Relaxed structures from a DFT study of these cases:
- an O vacancy near the interface of amorphous Al2O3 on amorphous InGaZn4O7
- an O vacancy with added 2 H near the interface of amorphous Al2O3 on amorphous InGaZn4O7

They can include metastable forms and reference structures, such as a clean host or a free molecule. Learned potentials proposed many of the starting structures, and made any amorphous part.

A periodic cell (Al52Ga11H2In11O154Zn44, charge +4), relaxed in r2SCAN:
274
Lattice="11 0 0 0 11 0 0 0 25.5228" pbc="T T T"
Al 3.692 1.316 0.019
Zn 3.577 4.316 0.099
Zn 0.622 1.29 0.223
O 5.548 3.882 0.21
O 8.622 7.699 0.196
Al 10.74 4.521 0.358
Zn 2.289 6.957 0.425
Zn 5.152 8.623 0.438
Zn 10.566 7.852 0.473
Ga 6.713 0.466 0.557
O 7.092 9.701 0.613
In 7.621 5.787 0.725
O 3.266 8.813 0.815
Zn 8.661 2.315 1.438
O 3.023 5.554 1.445
O 6.062 7.168 1.461
O 3.962 1.886 1.677
O 10.467 1.543 1.822
O 7.78 3.963 2.101
O 0.918 7.578 2.102
O 6.909 1.352 2.154
O 10.889 4.427 2.15
In 7.779 8.419 2.16
In 5.733 3.167 2.292
Zn 4.495 6.489 2.378
Zn 1.373 5.661 2.572
O 8.743 6.576 2.588
Zn 2.409 8.881 2.632
Zn 10.697 10.869 2.74
Ga 3.088 0.955 3.019
O 9.57 9.329 2.987
O 1.694 10.683 2.978
Zn 0.353 2.747 3.185
O 4.908 4.852 3.323
Zn 10.523 7.65 3.513
O 3.839 7.888 3.616
In 8.957 4.798 3.662
O 6.983 9.563 3.689
O 2.18 2.395 3.831
O 4.412 10.96 3.811
Zn 6.343 0.581 3.852
O 5.456 2.464 4.415
O 1.971 5.476 4.44
Zn 5.267 8.969 4.452
In 3.441 3.848 4.631
Ga 8.69 10.008 4.622
O 10.212 3.363 4.724
O 10.328 0.167 4.773
Zn 5.765 5.774 4.811
O 1.001 8.438 4.829
O 9.963 6.353 5.046
Zn 1.153 10.406 4.984
Zn 2.657 7.292 5.064
O 7.578 5.021 5.288
O 7.699 0.427 5.369
O 6.377 7.399 5.578
Zn 4.334 0.588 5.667
In 0.381 4.866 5.717
Zn 9.433 1.581 5.867
Ga 8.157 6.879 5.917
O 8.945 8.678 5.887
In 6.453 3.263 6.149
O 4.658 4.677 6.057
O 2.455 0.234 6.176
O 5.019 9.78 6.234
In 10.83 8.064 6.54
O 1.808 3.592 6.615
O 3.32 7.725 6.818
Zn 1.5 1.68 6.898
Zn 6.663 10.751 6.889
O 5.443 1.446 7.078
O 8.198 2.466 7.126
Zn 5.395 8.122 7.222
Zn 2.945 9.629 7.348
O 0.541 6.225 7.395
O 10.721 1.459 7.557
O 8.613 6.843 7.762
O 0.939 9.278 7.763
Zn 4.642 5.134 7.912
O 6.192 4.022 8.206
Zn 2.244 6.963 8.169
O 6.762 9.528 8.4
Zn 4.207 1.228 8.543
Zn 9.69 2.848 8.464
Ga 1.927 3.869 8.453
Zn 0.106 10.82 8.535
O 5.521 6.756 8.594
Zn 6.926 2.29 8.685
Zn 7.226 5.631 8.745
Zn 10.165 5.764 8.78
O 2.57 2.187 8.869
O 3.029 5.216 8.968
O 3.836 10.339 9
O 8.76 4.483 9.211
In 8.369 8.456 9.202
O 0.351 4.045 9.358
O 9.519 10.178 9.627
O 5.673 1.383 9.937
O 2.429 7.625 9.986
Zn 5.645 10.229 9.952
O 8.528 2.057 10.077
O 10.235 7.218 10.128
O 1.164 0.07 10.214
Zn 5.563 7.445 10.371
O 7.453 7.023 10.508
Ga 8.441 0.335 10.677
Zn 3.28 5.862 10.775
In 2.811 9.717 10.765
In 2.1 1.825 10.91
Ga 8.357 3.772 10.883
Ga 0.848 7.43 10.897
O 7.142 10.213 11.188
Zn 0.29 4.468 11.272
O 4.683 8.851 11.3
Zn 10.774 10.182 11.278
Ga 5.38 2.474 11.36
O 3.7 3.294 11.448
O 6.593 3.904 11.36
O 9.485 4.935 11.8
Zn 8.925 6.912 11.803
O 1.462 5.948 11.949
O 1.05 8.911 11.946
O 3.23 0.475 12.038
O 0.525 2.688 12.056
O 4.729 6.056 12.074
O 9.532 0.334 12.197
Zn 6.518 5.384 12.638
O 9.239 8.559 12.751
Zn 7.624 9.603 12.947
Ga 10.022 1.864 13.01
Zn 4.118 4.325 13.034
Zn 4.676 7.871 12.998
O 5.573 1.673 13.11
O 8.453 2.851 13.218
Al 3.963 0.925 13.568
Zn 10.878 8.794 13.622
O 7.953 6.154 13.683
Al 1.823 6.322 13.714
Zn 9.231 4.706 13.754
O 2.924 7.723 13.834
Zn 1.354 2.961 13.896
O 2.586 4.767 14.131
O 6.223 8.341 14.104
Ga 6.876 2.51 14.189
O 5.963 4.209 14.251
O 3.147 2.277 14.398
O 4.06 10.287 14.397
O 0.034 1.565 14.457
O 10.883 4.248 14.474
O 0.408 7.027 14.511
O 7.039 10.644 14.487
O 1.089 9.948 14.586
Al 2.646 9.211 14.747
Al 7.411 7.283 14.937
Al 5.613 9.819 15.226
Al 0.253 0.209 15.499
Al 3.296 3.784 15.558
Al 7.988 0.15 15.825
O 7.691 1.867 15.821
O 9.648 10.555 15.823
O 8.845 7.918 15.894
Al 5.854 4.738 16.046
Al 10.494 7.162 15.978
Al 10.941 4.045 16.183
O 4.045 5.404 16.154
O 6.524 6.422 16.169
O 4.856 3.134 16.259
O 1.677 3.467 16.44
O 2.804 8.789 16.471
O 5.438 0.189 16.581
O 10.197 5.626 16.744
H 3.759 8.707 16.717
O 5.519 8.727 16.701
O 7.472 4.231 16.874
O 0.936 0.65 16.973
O 0.076 8.409 17.083
Al 9.36 9.293 17.085
O 9.91 3.123 17.214
Al 5.016 1.736 17.275
O 7.708 10.199 17.311
Al 8.073 2.615 17.445
Al 1.712 2 17.601
Al 8.672 5.282 17.656
Al 3.568 5.993 17.73
H 2.266 4.199 17.799
Al 6.303 7.322 17.789
Al 1.664 8.639 17.936
Al 5.995 10.036 17.919
O 3.386 1.518 18.001
O 6.38 2.308 18.311
O 3.018 4.448 18.371
O 7.772 6.534 18.516
O 2.423 7.105 18.457
O 5.069 6.277 18.556
O 8.968 1.698 18.838
O 9.596 9.577 18.827
O 2.227 10.037 18.849
O 1.109 2.809 19.041
Al 10.264 3.019 19.12
O 6.024 8.659 19.084
O 9.137 4.468 19.197
O 5.186 0.045 19.291
Al 3.402 0.282 19.285
Al 9.259 0.153 19.569
Al 5.904 3.009 19.837
Al 2.545 3.975 20.044
O 0.811 8.365 19.997
O 1.102 5.29 20.091
Al 10.066 8.461 20.081
O 6.545 4.609 20.186
Al 8.185 5.6 20.221
O 4.11 2.962 20.297
Al 5.264 5.8 20.256
Al 2.051 6.892 20.313
O 10.855 0.298 20.422
O 9.347 6.975 20.46
Al 1.307 10.097 20.505
Al 5.114 8.542 20.605
O 7.889 10.793 20.627
O 3.606 5.486 20.713
Al 6.211 0.22 20.843
O 2.615 0.322 20.859
O 3.367 8.242 20.924
O 10.472 3.02 20.983
O 6.129 1.94 21.221
O 5.94 7.078 21.244
Al 0.416 4.439 21.448
O 9.648 9.168 21.663
O 5.403 9.894 21.67
Al 10.823 1.477 21.793
O 2.09 3.773 21.909
Al 4.556 2.486 21.989
O 8.42 5.545 22.065
O 1.865 6.634 22.14
Al 9.085 7.28 22.22
Al 8.487 10.412 22.333
O 1.103 9.931 22.389
Al 2.479 0.242 22.648
O 9.308 1.091 22.593
Al 3.33 5.317 22.57
O 4.116 1.041 22.85
Al 3.01 8.032 22.754
O 1.196 1.565 22.946
O 4.774 4.035 22.851
O 10.764 4.806 23.03
O 7.693 7.974 22.999
O 6.937 0.213 23.096
Al 6.046 7.197 23.149
O 4.268 6.793 23.166
O 10.494 7.45 23.297
O 7.569 3.34 23.43
Al 8.937 4.577 23.418
Al 10.726 9.248 23.432
Al 5.184 10.471 23.444
O 3.368 9.76 23.506
Al 7.951 1.621 23.601
Al 0.869 6.32 23.697
Al 1.704 3.217 23.758
O 2.3 5.008 24.048
O 9.091 9.886 23.958
Al 6.085 4.201 24.07
O 6.637 5.85 24.226
O 5.827 8.8 24.155
O 2.008 7.8 24.254
Al 7.788 8.858 24.606
O 3.122 2.702 24.692
Al 2.204 9.517 25.036
O 5.116 0.337 25.145
O 0.472 3.113 25.099
O 0.39 9.48 25.135
O 9.106 4.666 25.192
O 8.074 1.454 25.322
O 2.244 0.294 25.432
O 0.404 6.093 25.456

A periodic cell (Al52Ga11H2In11O154Zn44, charge +4), relaxed in r2SCAN:
274
Lattice="11 0 0 0 11 0 0 0 25.5228" pbc="T T T"
Zn 3.553 4.347 0.074
Zn 0.607 1.322 0.2
O 5.514 3.865 0.171
O 8.599 7.711 0.191
Al 10.711 4.544 0.356
Zn 2.255 6.972 0.413
Zn 5.129 8.637 0.437
Ga 6.682 0.477 0.544
Zn 10.543 7.861 0.491
O 7.056 9.709 0.603
In 7.594 5.793 0.707
O 3.24 8.831 0.798
Zn 8.644 2.317 1.422
O 3.009 5.574 1.43
O 6.048 7.18 1.453
O 3.936 1.887 1.655
O 10.458 1.557 1.805
O 6.892 1.367 2.135
O 7.769 3.976 2.081
O 10.876 4.439 2.147
O 0.911 7.574 2.099
In 7.773 8.426 2.15
In 5.716 3.179 2.266
Zn 4.482 6.499 2.371
Zn 1.373 5.662 2.579
O 8.74 6.585 2.588
Zn 2.398 8.883 2.628
Zn 10.702 10.879 2.719
Ga 3.08 0.959 3.013
O 9.574 9.337 2.959
O 1.689 10.685 2.966
Zn 0.355 2.75 3.175
O 4.908 4.867 3.313
Zn 10.518 7.659 3.519
In 8.963 4.799 3.649
O 3.831 7.896 3.609
O 6.988 9.582 3.669
Zn 6.339 0.6 3.84
O 2.18 2.4 3.832
O 4.416 10.97 3.79
O 5.457 2.488 4.391
O 1.981 5.458 4.44
Zn 5.279 8.966 4.422
In 3.467 3.84 4.629
Ga 8.696 10.02 4.6
O 10.222 3.36 4.722
O 10.33 0.178 4.751
Zn 5.777 5.769 4.808
O 0.995 8.416 4.827
Zn 1.129 10.379 4.991
O 9.983 6.336 5.05
Zn 2.656 7.281 5.06
O 7.709 0.449 5.338
O 7.592 5.014 5.284
O 6.399 7.397 5.556
Zn 4.332 0.565 5.655
In 0.4 4.849 5.729
O 8.967 8.676 5.843
Zn 9.44 1.59 5.851
Ga 8.177 6.886 5.896
O 2.456 0.228 6.144
O 4.67 4.677 6.069
In 6.46 3.263 6.15
O 5.057 9.774 6.196
O 1.833 3.582 6.646
In 10.835 8.018 6.557
Zn 1.501 1.674 6.846
O 3.315 7.707 6.817
Zn 6.674 10.783 6.864
O 5.438 1.463 7.037
O 8.211 2.455 7.131
Zn 5.381 8.137 7.195
Zn 2.902 9.607 7.325
O 0.602 6.191 7.416
O 10.741 1.473 7.551
O 8.713 6.879 7.739
O 0.903 9.346 7.679
Zn 4.68 5.139 7.932
O 6.239 4.033 8.219
Zn 2.34 6.878 8.217
O 6.8 9.628 8.406
Zn 4.228 1.2 8.516
Zn 9.719 2.853 8.461
Ga 1.967 3.842 8.484
O 5.589 6.773 8.534
Zn 0.107 10.841 8.547
Zn 6.966 2.283 8.684
Zn 7.287 5.657 8.72
Zn 10.247 5.772 8.835
O 2.623 2.179 8.935
O 3.88 10.316 8.899
O 3.1 5.15 9.075
In 8.36 8.489 9.14
O 8.813 4.498 9.194
O 0.404 3.999 9.421
O 9.556 10.144 9.676
O 5.69 1.415 9.905
O 2.454 7.671 9.938
Zn 5.696 10.241 9.988
O 8.604 2.059 10.099
O 1.181 0.027 10.225
O 10.388 7.122 10.247
O 7.524 7.064 10.438
Zn 5.541 7.335 10.372
In 2.864 9.649 10.632
Ga 8.546 0.35 10.745
In 2.132 1.76 10.938
Ga 8.392 3.785 10.862
Zn 3.461 5.25 11.016
Ga 1.032 7.301 10.986
O 4.77 8.889 11.24
Ga 5.415 2.502 11.325
Zn 0.335 4.434 11.318
Zn 10.837 10.04 11.265
O 7.173 10.343 11.272
O 6.644 3.89 11.382
O 3.741 3.338 11.611
O 3.444 0.392 11.789
O 9.531 4.892 11.813
Zn 8.962 6.897 11.754
O 4.877 6.174 11.939
O 1.123 8.827 12.01
O 1.62 5.807 12.053
O 9.703 0.307 12.237
O 0.624 2.65 12.179
Zn 6.402 5.323 12.708
O 9.24 8.487 12.836
Zn 4.711 7.899 12.935
Zn 7.637 9.56 12.95
Ga 10.108 1.86 13.04
O 5.608 1.677 13.08
O 8.52 2.799 13.229
Al 4.055 0.708 13.384
Zn 10.926 8.716 13.622
Zn 4.177 3.55 13.666
O 7.922 6.092 13.665
Zn 9.235 4.714 13.755
Al 1.956 6.226 13.819
Zn 1.543 3.064 13.916
O 3.005 7.659 13.874
O 3.101 1.949 14.12
O 6.282 8.333 14.115
Ga 6.966 2.429 14.165
O 6.019 4.109 14.324
O 4.115 10.161 14.299
O 2.654 4.689 14.43
O 7.019 10.678 14.459
O 10.841 4.26 14.552
O 0.525 6.985 14.591
O 1.124 9.986 14.56
O 10.86 1.664 14.727
Al 2.663 9.166 14.714
Al 7.478 7.26 14.908
Al 5.637 9.775 15.213
Al 0.235 0.126 15.554
Al 7.979 0.128 15.807
O 7.716 1.851 15.833
O 9.617 10.484 15.764
Al 10.862 3.127 15.851
O 8.92 7.847 15.895
Al 10.59 7.181 16.026
Al 5.83 4.8 16.056
Al 3.098 4.151 16.242
O 4.154 5.665 16.226
O 6.618 6.45 16.191
O 1.602 3.117 16.298
O 4.668 3.228 16.273
O 5.418 0.204 16.544
O 2.82 8.87 16.465
O 5.483 8.736 16.715
H 3.781 8.752 16.697
O 7.395 4.23 16.912
O 0.119 8.517 17.05
O 0.725 0.649 17.086
Al 9.346 9.27 17.076
Al 4.937 1.757 17.197
O 9.792 3.251 17.192
O 10.268 5.872 17.18
O 7.687 10.167 17.27
Al 7.994 2.611 17.461
Al 1.694 1.928 17.643
Al 8.608 5.253 17.701
Al 3.573 6.114 17.82
Al 6.316 7.352 17.806
H 10.904 5.685 17.895
Al 1.681 8.731 17.913
Al 5.971 10.062 17.915
O 3.357 1.465 17.99
O 2.925 4.51 18.061
O 6.303 2.304 18.261
O 2.382 7.198 18.471
O 5.069 6.38 18.627
O 7.737 6.519 18.567
O 8.956 1.695 18.79
O 9.554 9.564 18.82
O 2.198 10.092 18.869
O 1.079 2.825 19.019
Al 10.228 3.032 19.119
O 6.065 8.702 19.091
O 9.081 4.449 19.237
O 5.17 0.044 19.3
Al 3.405 0.292 19.33
Al 9.239 0.155 19.551
Al 5.82 3.026 19.783
Al 2.474 4.034 19.752
O 1.05 5.321 19.997
O 0.778 8.407 20.034
Al 10.035 8.469 20.094
O 4.022 3.007 20.183
O 6.493 4.605 20.176
Al 8.139 5.612 20.245
Al 5.23 5.81 20.286
Al 2.025 6.944 20.305
O 10.821 0.322 20.412
O 9.351 6.963 20.472
Al 1.268 10.13 20.525
O 3.531 5.521 20.608
Al 5.115 8.555 20.59
O 7.867 10.843 20.613
Al 6.188 0.248 20.867
O 2.582 0.347 20.883
O 3.355 8.266 20.915
O 10.465 3.04 20.965
O 6.016 1.97 21.174
O 5.928 7.091 21.25
Al 0.438 4.457 21.41
O 9.592 9.185 21.656
O 5.377 9.906 21.665
Al 10.795 1.502 21.788
Al 4.426 2.524 21.915
O 2.086 3.814 21.885
O 8.363 5.567 22.076
O 1.821 6.643 22.106
Al 9.053 7.293 22.226
Al 8.462 10.446 22.322
O 1.043 9.986 22.41
Al 3.26 5.307 22.505
O 9.28 1.12 22.588
Al 2.433 0.276 22.678
Al 2.997 8.039 22.74
O 4.066 1.084 22.841
O 4.729 4.062 22.783
O 1.159 1.611 22.938
O 6.897 0.253 23.046
O 10.741 4.83 22.983
O 7.662 7.975 23.013
O 4.23 6.782 23.119
Al 6.008 7.206 23.149
O 10.466 7.476 23.293
O 7.538 3.36 23.405
Al 8.922 4.582 23.397
Al 10.688 9.271 23.45
Al 5.144 10.488 23.428
O 3.338 9.773 23.484
Al 7.915 1.646 23.588
Al 1.666 3.258 23.741
Al 0.837 6.338 23.681
Al 6.036 4.208 24.025
O 2.264 5.04 24.027
O 9.048 9.912 23.953
O 5.784 8.814 24.143
O 6.574 5.859 24.229
O 1.983 7.815 24.23
Al 7.757 8.867 24.604
O 3.08 2.736 24.681
Al 2.177 9.527 25.018
O 5.091 0.357 25.12
O 0.435 3.143 25.084
O 0.362 9.485 25.147
O 9.085 4.686 25.169
O 8.042 1.463 25.304
O 2.218 0.318 25.359
O 0.375 6.112 25.442
Al 3.668 1.345 25.51

A periodic cell (Al52Ga11H2In11O154Zn44, charge +4), relaxed in r2SCAN:
274
Lattice="11 0 0 0 11 0 0 0 25.5228" pbc="T T T"
Al 3.69 1.311 0.024
Zn 3.575 4.313 0.102
Zn 0.619 1.286 0.224
O 5.546 3.88 0.214
O 8.618 7.696 0.197
Al 10.736 4.516 0.361
Zn 2.286 6.953 0.428
Zn 5.15 8.618 0.441
Zn 10.562 7.848 0.474
Ga 6.711 0.463 0.56
O 7.089 9.698 0.615
In 7.619 5.785 0.727
O 3.264 8.807 0.819
Zn 8.659 2.312 1.441
O 3.021 5.551 1.449
O 6.061 7.166 1.466
O 3.961 1.883 1.681
O 10.466 1.541 1.825
O 7.779 3.962 2.104
O 0.916 7.575 2.105
O 6.908 1.351 2.157
O 10.888 4.423 2.153
In 7.777 8.418 2.162
In 5.732 3.166 2.296
Zn 4.492 6.488 2.381
Zn 1.371 5.658 2.576
O 8.743 6.575 2.59
Zn 2.406 8.879 2.636
Zn 10.697 10.868 2.744
Ga 3.087 0.954 3.025
O 9.568 9.328 2.99
O 1.694 10.681 2.984
Zn 0.353 2.744 3.189
O 4.907 4.851 3.327
Zn 10.52 7.649 3.514
O 3.838 7.888 3.62
In 8.957 4.797 3.664
O 6.982 9.563 3.693
O 2.18 2.394 3.836
O 4.412 10.959 3.817
Zn 6.342 0.582 3.857
O 5.456 2.465 4.417
O 1.969 5.475 4.444
Zn 5.266 8.969 4.456
In 3.441 3.848 4.636
Ga 8.689 10.009 4.625
O 10.212 3.362 4.727
O 10.327 0.166 4.777
Zn 5.763 5.774 4.814
O 1 8.439 4.83
O 9.963 6.353 5.049
Zn 1.153 10.407 4.99
Zn 2.656 7.292 5.067
O 7.577 5.02 5.289
O 7.699 0.427 5.373
O 6.376 7.397 5.581
Zn 4.332 0.586 5.673
In 0.38 4.864 5.722
Zn 9.436 1.582 5.871
Ga 8.156 6.877 5.918
O 8.944 8.677 5.89
O 4.658 4.676 6.063
O 2.454 0.233 6.184
In 6.452 3.263 6.153
O 5.019 9.778 6.239
In 10.829 8.062 6.539
O 1.808 3.597 6.625
O 3.318 7.726 6.822
Zn 1.507 1.683 6.913
Zn 6.663 10.75 6.892
O 5.442 1.446 7.079
O 8.201 2.471 7.129
Zn 5.394 8.119 7.225
O 0.538 6.224 7.4
Zn 2.945 9.629 7.357
O 10.722 1.463 7.562
O 8.614 6.839 7.762
O 0.936 9.277 7.764
Zn 4.64 5.131 7.92
O 6.191 4.022 8.212
Zn 2.239 6.965 8.171
O 6.767 9.526 8.402
Zn 4.209 1.23 8.547
Zn 9.693 2.85 8.473
Ga 1.928 3.874 8.464
Zn 0.105 10.821 8.534
O 5.519 6.755 8.599
Zn 6.935 2.292 8.687
Zn 7.226 5.632 8.748
Zn 10.165 5.763 8.788
O 2.57 2.188 8.869
O 3.028 5.224 8.979
O 3.84 10.339 9.008
O 8.759 4.484 9.22
In 8.38 8.456 9.199
O 0.352 4.049 9.37
O 9.519 10.184 9.629
O 5.685 1.376 9.932
O 2.419 7.638 9.987
Zn 5.65 10.225 9.95
O 8.531 2.062 10.086
O 10.226 7.227 10.127
O 1.171 0.071 10.211
Zn 5.577 7.451 10.374
O 7.458 7.029 10.503
Ga 8.44 0.338 10.681
Zn 3.283 5.901 10.777
In 2.816 9.718 10.776
In 2.102 1.824 10.916
Ga 8.358 3.778 10.894
Ga 0.836 7.443 10.899
O 7.141 10.216 11.194
Zn 0.292 4.472 11.287
O 4.683 8.838 11.308
Zn 10.781 10.195 11.275
Ga 5.396 2.462 11.359
O 3.711 3.266 11.425
O 6.595 3.899 11.38
O 9.485 4.943 11.809
Zn 8.91 6.912 11.814
O 1.456 5.965 11.947
O 1.043 8.92 11.954
O 3.227 0.47 12.051
O 0.54 2.696 12.07
O 4.709 6.032 12.105
O 9.534 0.333 12.2
Zn 6.479 5.345 12.689
O 9.231 8.546 12.78
Ga 10.038 1.863 13.01
Zn 4.054 4.279 13.021
Zn 4.678 7.856 13.007
Zn 7.628 9.61 12.951
O 5.597 1.65 13.102
O 8.464 2.844 13.215
Al 3.978 0.931 13.569
Zn 10.876 8.815 13.633
O 7.926 6.143 13.689
Al 1.816 6.348 13.71
Zn 9.221 4.711 13.764
O 2.922 7.742 13.836
Zn 1.349 2.964 13.943
O 2.563 4.793 14.13
O 6.221 8.348 14.109
Ga 6.899 2.488 14.184
O 5.956 4.158 14.306
O 0.051 1.549 14.45
O 3.207 2.333 14.372
O 4.062 10.3 14.415
O 10.858 4.247 14.491
O 0.402 7.039 14.513
O 7.055 10.647 14.499
O 1.092 9.95 14.616
Al 2.652 9.218 14.767
Al 7.413 7.291 14.94
Al 5.622 9.82 15.227
Al 0.272 0.224 15.531
Al 3.272 3.834 15.563
Al 8 0.155 15.84
O 7.692 1.871 15.837
O 8.845 7.933 15.895
O 9.663 10.574 15.855
Al 10.491 7.172 15.981
Al 5.862 4.748 16.068
O 4.047 5.442 16.137
Al 10.96 4.073 16.203
O 6.536 6.428 16.177
O 4.791 3.191 16.405
O 1.673 3.469 16.388
O 2.808 8.766 16.487
O 5.447 0.192 16.578
H 3.764 8.693 16.732
O 5.528 8.734 16.704
O 10.191 5.644 16.756
O 7.471 4.232 16.898
O 0.971 0.704 16.984
O 0.076 8.414 17.092
Al 9.364 9.298 17.097
O 9.925 3.143 17.232
Al 5.039 1.713 17.303
O 7.712 10.205 17.323
Al 8.091 2.621 17.46
Al 1.725 2.086 17.592
Al 8.674 5.288 17.671
Al 3.546 5.987 17.718
Al 6.304 7.333 17.793
Al 6 10.038 17.924
O 3.394 1.551 18.019
H 3.78 3.743 18.007
Al 1.66 8.62 17.956
O 6.399 2.299 18.337
O 3.168 4.39 18.383
O 5.051 6.311 18.549
O 7.767 6.538 18.53
O 2.394 7.063 18.461
O 8.985 1.7 18.844
O 9.596 9.575 18.838
O 2.233 10.028 18.849
O 1.127 2.818 19.073
Al 10.277 3.027 19.131
O 6.029 8.671 19.093
O 9.133 4.47 19.212
O 5.179 0.058 19.283
Al 3.388 0.292 19.284
Al 9.262 0.153 19.577
Al 5.923 3.001 19.864
Al 2.525 3.947 20.023
O 0.813 8.36 19.989
O 1.121 5.271 20.076
Al 10.068 8.456 20.087
O 6.534 4.614 20.183
Al 8.177 5.604 20.231
Al 5.247 5.802 20.241
O 4.117 2.944 20.309
Al 2.057 6.876 20.321
O 10.857 0.294 20.431
O 9.355 6.966 20.47
Al 1.308 10.092 20.506
Al 5.111 8.538 20.607
O 7.888 10.793 20.63
O 3.597 5.484 20.722
Al 6.208 0.215 20.839
O 2.613 0.317 20.863
O 3.362 8.235 20.925
O 10.472 3.022 20.994
O 6.135 1.931 21.244
O 5.933 7.072 21.241
Al 0.424 4.44 21.45
O 9.648 9.165 21.667
O 5.396 9.894 21.669
Al 10.821 1.476 21.799
O 2.089 3.765 21.914
Al 4.552 2.478 22.001
O 8.407 5.546 22.072
O 1.851 6.628 22.141
Al 9.082 7.278 22.227
Al 8.485 10.408 22.337
O 1.105 9.918 22.39
O 9.305 1.088 22.596
Al 3.328 5.307 22.57
Al 2.476 0.234 22.651
Al 3.002 8.026 22.756
O 4.111 1.033 22.859
O 4.772 4.029 22.858
O 1.194 1.556 22.952
O 10.759 4.811 23.027
O 7.686 7.976 22.997
O 6.936 0.202 23.107
Al 6.04 7.192 23.148
O 4.262 6.789 23.166
O 10.489 7.448 23.307
O 7.567 3.337 23.433
Al 8.935 4.574 23.418
Al 10.725 9.244 23.436
Al 5.182 10.466 23.448
O 3.366 9.753 23.51
Al 7.947 1.616 23.604
Al 0.863 6.315 23.701
Al 1.703 3.211 23.76
O 2.297 5.003 24.05
O 9.09 9.882 23.962
Al 6.083 4.199 24.074
O 6.631 5.85 24.23
O 5.821 8.795 24.157
O 2.003 7.794 24.257
Al 7.783 8.857 24.607
O 3.12 2.698 24.698
Al 2.203 9.512 25.04
O 0.467 3.109 25.098
O 0.389 9.477 25.139
O 5.113 0.332 25.151
O 9.104 4.664 25.193
O 8.071 1.452 25.325
O 2.243 0.289 25.438
O 0.401 6.088 25.46
